Relaxed crystal structures

Fe5TiO8 (R-3m), relaxed in r2SCAN:
{"group": "R-3m", "cell": {"a": 5.971, "c": 14.404}, "sites": [["Ti", "3b", 0, 0, 0.5], ["Fe", "9e", 0.5, 0, 0], ["Fe", "6c", 0, 0, 0.1284], ["O", "6c", 0, 0, 0.2587], ["O", "18h", 0.1742, -0.1742, 0.0866]]}

Fe5TiO9 (P3c1), relaxed in r2SCAN:
{"group": "P3c1", "cell": {"a": 5.029, "c": 13.825}, "sites": [["Ti", "2c", "2/3", "1/3", 0.479], ["Fe", "2b", "1/3", "2/3", 0.0239], ["Fe", "2a", 0, 0, 0.1466], ["Fe", "2c", "2/3", "1/3", 0.1907], ["Fe", "2b", "1/3", "2/3", 0.3102], ["Fe", "2a", 0, 0, 0.3518], ["O", "6d", 0.3085, -0.0005, 0.2498], ["O", "6d", 0.9717, 0.3334, 0.5825], ["O", "6d", 0.6357, 0.6516, 0.9193]]}

Fe5RhO9 (P3c1), relaxed in r2SCAN:
{"group": "P3c1", "cell": {"a": 5.033, "c": 13.818}, "sites": [["Rh", "2c", "2/3", "1/3", 0.485], ["Fe", "2b", "1/3", "2/3", 0.0111], ["Fe", "2a", 0, 0, 0.1414], ["Fe", "2c", "2/3", "1/3", 0.188], ["Fe", "2b", "1/3", "2/3", 0.3043], ["Fe", "2a", 0, 0, 0.3527], ["O", "6d", 0.3067, -0.0008, 0.2449], ["O", "6d", 0.9803, 0.3352, 0.5787], ["O", "6d", 0.6393, 0.6691, 0.9111]]}

LiFe5O8 (P4332), relaxed in r2SCAN:
{"group": "P4_332", "cell": {"a": 8.3}, "sites": [["Li", "4b", 0.625, 0.625, 0.625], ["Fe", "12d", 0.125, 0.3681, 0.8819], ["Fe", "8c", 0.9984, 0.9984, 0.9984], ["O", "8c", 0.3833, 0.3833, 0.3833], ["O", "24e", 0.1168, 0.1285, 0.3829]]}

Fe5TiO9 (Cc), relaxed in r2SCAN:
{"group": "Cc", "cell": {"a": 8.707, "b": 5.018, "c": 13.898, "beta": 91.22}, "sites": [["Ti", "4a", 0.3333, 0.0128, 0.479], ["Fe", "4a", 0.1668, 0.4878, 0.0244], ["Fe", "4a", 0.0047, -0.0123, 0.1469], ["Fe", "4a", 0.3374, -0.0127, 0.191], ["Fe", "4a", 0.1796, 0.4998, 0.3121], ["Fe", "4a", 0.9913, 0.0024, 0.3507], ["O", "4a", 0.1596, 0.8365, 0.2495], ["O", "4a", 0.0039, 0.2963, 0.2516], ["O", "4a", 0.8508, 0.8356, 0.2462], ["O", "4a", 0.9887, 0.3586, 0.5828], ["O", "4a", 0.8355, 0.8151, 0.5832], ["O", "4a", 0.1816, 0.8599, 0.5827], ["O", "4a", 0.8163, 0.1758, 0.4222], ["O", "4a", 0.1736, 0.2011, 0.4188], ["O", "4a", 0.0044, 0.6579, 0.4203]]}

FeOF (Pmn21), relaxed in r2SCAN:
{"group": "Pmn2_1", "cell": {"a": 3.018, "b": 4.632, "c": 4.677}, "sites": [["Fe", "2a", 0, 0.2936, 0.995], ["O", "2a", 0, 0.5516, 0.2977], ["F", "2a", 0, 0.9517, 0.6931]]}

Fe7TaO12 (P1), relaxed in r2SCAN:
{"group": "P1", "cell": {"a": 8.773, "b": 5.031, "c": 5.452, "alpha": 89.93, "beta": 120.43, "gamma": 89.85}, "sites": [["Ta", "1a", 0.1433, 0.0009, 0.4369], ["Fe", "1a", 0.6365, 0.4966, 0.4426], ["Fe", "1a", 0.8436, -0.0038, 0.5712], ["Fe", "1a", 0.376, 0.5031, 0.5516], ["Fe", "1a", 0.1433, 0.5, 0.9216], ["Fe", "1a", 0.6347, 0.0043, 0.9504], ["Fe", "1a", 0.3722, 0.0038, 0.0623], ["Fe", "1a", 0.84, 0.4906, 0.0476], ["O", "1a", 0.0847, 0.1575, 0.727], ["O", "1a", 0.2535, 0.7028, 0.746], ["O", "1a", 0.3922, 0.158, 0.7219], ["O", "1a", 0.6071, 0.6637, 0.7691], ["O", "1a", 0.7461, 0.2, 0.7538], ["O", "1a", 0.9157, 0.6616, 0.7625], ["O", "1a", 0.6065, 0.8422, 0.271], ["O", "1a", 0.2506, 0.8085, 0.2535], ["O", "1a", 0.3944, 0.3492, 0.2232], ["O", "1a", 0.0864, 0.3298, 0.2312], ["O", "1a", 0.7484, 0.2985, 0.2514], ["O", "1a", 0.9182, 0.8344, 0.261]]}

Fe7TaO12 (C2/m), relaxed in r2SCAN:
{"group": "C2/m", "cell": {"a": 10.334, "b": 5.947, "c": 14.449, "beta": 90.51}, "sites": [["Ta", "4i", 0.8198, 0, 0.3211], ["Fe", "2b", 0, 0.5, 0], ["Fe", "4e", 0.25, 0.25, 0], ["Fe", "8j", 0.5817, 0.2432, 0.3281], ["Fe", "2c", 0, 0, 0.5], ["Fe", "4i", 0.0009, 0, 0.112], ["Fe", "4i", 0.3265, 0, 0.4513], ["Fe", "4i", 0.659, 0, 0.7968], ["O", "4i", -0.0148, 0, 0.2523], ["O", "4i", 0.3265, 0, 0.5834], ["O", "4i", 0.6649, 0, 0.9233], ["O", "8j", 0.0858, 0.2544, 0.0736], ["O", "8j", 0.4123, 0.273, 0.4154], ["O", "8j", 0.7482, 0.2472, 0.7431], ["O", "4i", 0.8306, 0, 0.0731], ["O", "4i", 0.1546, 0, 0.4101], ["O", "4i", 0.5045, 0, 0.735]]}

Fe7TaO12 (Cc), relaxed in r2SCAN:
{"group": "Cc", "cell": {"a": 17.618, "b": 10.073, "c": 7.651, "beta": 142.2}, "sites": [["Ta", "4a", 0.1555, 0.249, 0.4627], ["Fe", "4a", 0.1521, 0.7495, 0.4353], ["Fe", "4a", 0.3965, 0.511, 0.4381], ["Fe", "4a", 0.4028, -0.0071, 0.4395], ["Fe", "4a", 0.3555, 0.2562, 0.5531], ["Fe", "4a", 0.3566, 0.7477, 0.589], ["Fe", "4a", 0.6065, 0.4863, 0.5621], ["Fe", "4a", 0.5902, 0.0043, 0.5507], ["O", "4a", 0.327, 0.1755, 0.7339], ["O", "4a", 0.331, 0.6651, 0.7694], ["O", "4a", 0.581, 0.4186, 0.7569], ["O", "4a", 0.5788, 0.9184, 0.759], ["O", "4a", 0.2488, 0.3976, 0.7559], ["O", "4a", 0.253, 0.8979, 0.7497], ["O", "4a", 0.502, 0.6486, 0.7546], ["O", "4a", 0.5052, 0.1554, 0.7574], ["O", "4a", 0.1714, 0.1663, 0.7347], ["O", "4a", 0.1715, 0.6722, 0.7638], ["O", "4a", 0.423, 0.4228, 0.7538], ["O", "4a", 0.4186, 0.9195, 0.7397]]}
